Relaxed structures from a DFT study of gaseous SbS; name: antimony monosulfide

They can include metastable forms and fragments. An ion may have rearranged or come apart. Learned potentials proposed many of the starting structures.

The neutral form of SbS (1 S and 1 Sb atoms, doublet), relaxed in ωB97X-D3(BJ):
2
pbc="F F F"
Sb 0.989 0.339 -0.309
S -0.989 -0.339 0.309

The cation of SbS (1 S and 1 Sb atoms, charge +1, singlet), relaxed in ωB97X-D3(BJ):
2
pbc="F F F"
Sb 0.958 0.327 -0.292
S -0.958 -0.327 0.292

The anion of SbS (1 S and 1 Sb atoms, charge -1, triplet), relaxed in ωB97X-D3(BJ):
2
pbc="F F F"
Sb 1.02 0.38 -0.341
S -1.02 -0.38 0.341
